Relaxed surfaces of BaSb2Te4 (Pnma)

Miller indices refer to the conventional cell with roughly a = 13.7 Å, b = 4.4 Å, c = 16.2 Å. A slab's termination, or an adsorbate's site, needn't be the most stable one. Unless it was free, the lattice is the bulk crystal's, which may come from another functional.

A (100) slab (4 Ba, 8 Sb and 16 Te atoms), relaxed in r2SCAN:
28
Lattice="4.4542 0 0 0 16.2852 0 0 0 29.2448" pbc="T T F"
Te 3.341 2.287 8.271
Ba 1.114 4.972 8.552
Te 3.341 7.464 9.332
Te 1.114 15.126 9.78
Sb 1.114 9.775 10.18
Sb 1.114 1.628 10.298
Te 3.341 11.681 10.649
Te 1.114 4.629 11.887
Sb 3.341 14.737 11.875
Sb 3.341 6.574 12.254
Te 3.341 1.283 12.527
Te 1.114 8.796 12.818
Te 1.114 13.921 13.973
Ba 3.341 11.141 14.251
Ba 1.114 2.998 14.994
Te 3.341 5.778 15.272
Te 3.341 0.653 16.427
Te 1.114 9.426 16.718
Sb 1.114 14.717 16.991
Sb 1.114 6.595 17.37
Te 3.341 12.771 17.357
Te 1.114 3.538 18.596
Sb 3.341 9.77 18.946
Sb 3.341 1.633 19.065
Te 3.341 6.983 19.465
Te 1.114 15.606 19.913
Ba 3.341 13.115 20.693
Te 1.114 10.43 20.973

A (011) slab (12 Ba, 24 Sb and 48 Te atoms), relaxed in r2SCAN:
84
Lattice="13.9364 0 0 0 16.8834 0 0 0 27.8378" pbc="T T F"
Te 9.711 7.553 7.911
Te 11.193 15.994 7.911
Te 1.331 0.209 8.276
Te 5.373 0.99 8.265
Te 5.637 8.651 8.276
Te 1.595 9.432 8.265
Sb 12.693 8.348 8.447
Sb 8.211 16.79 8.447
Te 6.535 4.89 8.953
Te 0.433 13.332 8.953
Sb 0.929 2.826 9.242
Ba 10.158 4.442 9.232
Sb 6.039 11.268 9.242
Ba 10.747 12.884 9.232
Te 13.402 5.973 9.773
Ba 3.213 6.71 9.838
Te 7.503 14.414 9.773
Ba 3.755 15.151 9.838
Sb 7.726 7.518 9.955
Sb 13.179 15.959 9.955
Sb 5.924 2.539 10.587
Sb 1.044 10.981 10.587
Te 8.737 1.491 10.723
Te 12.593 2.153 10.73
Te 12.167 9.933 10.723
Te 8.312 10.595 10.73
Te 2.901 3.334 11.226
Te 4.067 11.775 11.226
Te 9.764 6.262 12.238
Te 11.141 14.703 12.238
Sb 12.967 7.115 12.602
Sb 7.937 15.557 12.602
Te 5.576 7.506 12.697
Te 1.715 8.178 12.675
Te 1.392 15.948 12.697
Te 5.254 16.619 12.675
Sb 0.778 1.951 13.525
Sb 6.19 10.392 13.525
Ba 10.246 3.089 13.622
Ba 10.659 11.531 13.622
Te 6.543 3.685 13.661
Te 0.425 12.127 13.661
Te 13.511 4.756 14.177
Ba 3.277 5.353 14.216
Te 7.393 13.198 14.177
Ba 3.691 13.794 14.216
Sb 7.746 6.491 14.313
Sb 13.158 14.933 14.313
Te 12.545 0.935 15.141
Te 8.36 9.377 15.141
Te 8.683 0.264 15.163
Sb 5.999 1.327 15.236
Te 12.222 8.706 15.163
Sb 0.969 9.768 15.236
Te 2.795 2.18 15.599
Te 4.173 10.622 15.599
Te 9.869 5.108 16.612
Te 11.035 13.55 16.612
Te 5.624 6.289 17.108
Te 1.769 6.951 17.115
Te 1.344 14.731 17.108
Te 5.199 15.392 17.115
Sb 12.892 5.902 17.251
Sb 8.012 14.344 17.251
Sb 0.758 0.924 17.883
Sb 6.21 9.366 17.883
Ba 10.182 1.732 18
Ba 10.723 10.174 18
Te 6.434 2.469 18.065
Te 0.534 10.911 18.065
Ba 3.19 3.999 18.606
Sb 7.897 5.615 18.596
Ba 3.778 12.441 18.606
Sb 13.007 14.057 18.596
Te 13.503 3.552 18.885
Te 7.401 11.993 18.885
Sb 5.725 0.094 19.391
Sb 1.243 8.535 19.391
Te 12.342 7.451 19.573
Te 8.299 8.232 19.562
Te 8.563 15.893 19.573
Te 12.606 16.674 19.562
Te 2.743 0.889 19.926
Te 4.225 9.331 19.926

A (101) slab (4 Ba, 8 Sb and 16 Te atoms), relaxed in r2SCAN with the first 13 atoms held:
28
Lattice="4.4542 0 0 0 21.4344 0 0 0 27.4739" pbc="T T F"
Te 1.114 7.76 11.485
Te 3.341 0.047 12.123
Sb 3.341 5.645 12.332
Te 1.114 17.58 12.253
Te 3.341 13.917 12.475
Te 1.114 3.827 13.208
Te 1.114 10.773 14.043
Sb 1.114 0.748 14.105
Ba 3.341 16.809 14.897
Te 3.341 7.029 15.319
Sb 3.341 12.555 15.379
Te 1.114 19.642 15.625
Te 3.341 1.792 16.072
Te 3.341 9.01 8.165
Te 1.114 20.16 8.588
Sb 1.114 7.138 8.754
Te 3.341 16.35 8.806
Te 3.341 4.66 9.559
Sb 3.341 18.921 10.107
Ba 1.114 1.966 10.185
Sb 1.114 15.293 10.662
Ba 3.341 10.492 11.422
Sb 1.114 9.131 16.396
Te 1.114 14.312 16.45
Ba 1.114 4.604 16.483
Te 3.341 10.662 17.704
Sb 3.341 21.195 17.986
Te 1.114 1.052 19.387

A (111) slab (12 Ba, 24 Sb and 48 Te atoms), relaxed in r2SCAN with the first 36 atoms held:
84
Lattice="14.6309 0 0 1.356 16.8288 0 0 0 28.1118" pbc="T T F"
Te 10.659 1.776 11.635
Sb 2.494 2.92 11.653
Te 10.96 10.826 11.677
Te 1.235 5.849 12
Te 2.833 13.119 12.006
Te 7.739 8.142 12.329
Te 6.684 0.364 12.371
Sb 1.574 16.048 12.353
Te 14.677 9.921 12.668
Te 14.376 2.082 12.943
Sb 10.64 16.038 12.929
Te 11.678 6.623 13.235
Sb 8.212 10.928 13.212
Ba 4.78 6.166 13.253
Ba 5.926 14.542 13.398
Te 13.659 14.933 13.638
Sb 2.646 10.657 13.719
Te 7.873 4.244 13.774
Te 9.47 13.655 14.338
Sb 14.697 7.242 14.393
Te 3.684 2.966 14.474
Ba 11.417 3.356 14.714
Sb 9.131 6.97 14.9
Te 5.665 11.275 14.877
Ba 12.563 11.733 14.858
Sb 6.703 1.861 15.183
Te 2.967 15.817 15.169
Te 2.666 7.978 15.443
Te 9.303 0.706 15.741
Sb 1.138 1.85 15.758
Te 9.604 9.756 15.782
Te 14.51 4.78 16.106
Te 1.477 12.049 16.111
Te 6.383 7.072 16.435
Sb 14.849 14.979 16.459
Te 6.684 16.123 16.476
Te 4.292 14.202 7.962
Te 9.055 9.186 8.233
Te 7.761 1.571 8.298
Te 1.244 10.989 8.51
Sb 1.468 0.207 8.61
Te 1.163 3.086 9
Sb 10.224 0.563 9.089
Te 12.976 7.614 9.091
Ba 6.411 7.251 9.338
Ba 7.378 15.554 9.291
Sb 9.427 11.644 9.446
Te 9.344 5.242 9.472
Sb 3.744 11.941 9.51
Te 14.996 16.146 9.624
Te 10.852 14.849 10.14
Sb 1.162 8.612 10.342
Te 5.086 4.206 10.384
Ba 12.914 4.463 10.47
Sb 10.558 7.78 10.535
Ba 13.993 12.915 10.673
Te 6.968 12.259 10.77
Te 3.087 0.047 10.956
Sb 7.808 3.164 10.975
Te 3.939 8.96 11.283
Te 13.404 8.939 16.829
Sb 9.535 14.735 17.137
Te 12.9 1.023 17.156
Te 10.375 5.64 17.342
Ba 3.35 4.983 17.439
Sb 6.784 10.119 17.577
Ba 4.429 13.436 17.641
Te 12.257 13.692 17.728
Sb 1.55 9.286 17.769
Te 6.491 3.049 17.971
Te 2.347 1.752 18.488
Sb 13.599 5.958 18.602
Te 7.999 12.657 18.64
Sb 7.916 6.254 18.666
Ba 9.965 2.344 18.821
Ba 10.932 10.648 18.774
Sb 5.763 0.507 19.023
Te 4.367 10.285 19.021
Te 1.549 14.812 19.112
Sb 14.519 0.863 19.502
Te 1.468 6.909 19.602
Te 9.582 16.327 19.814
Te 8.287 8.713 19.879
Te 13.051 3.696 20.15
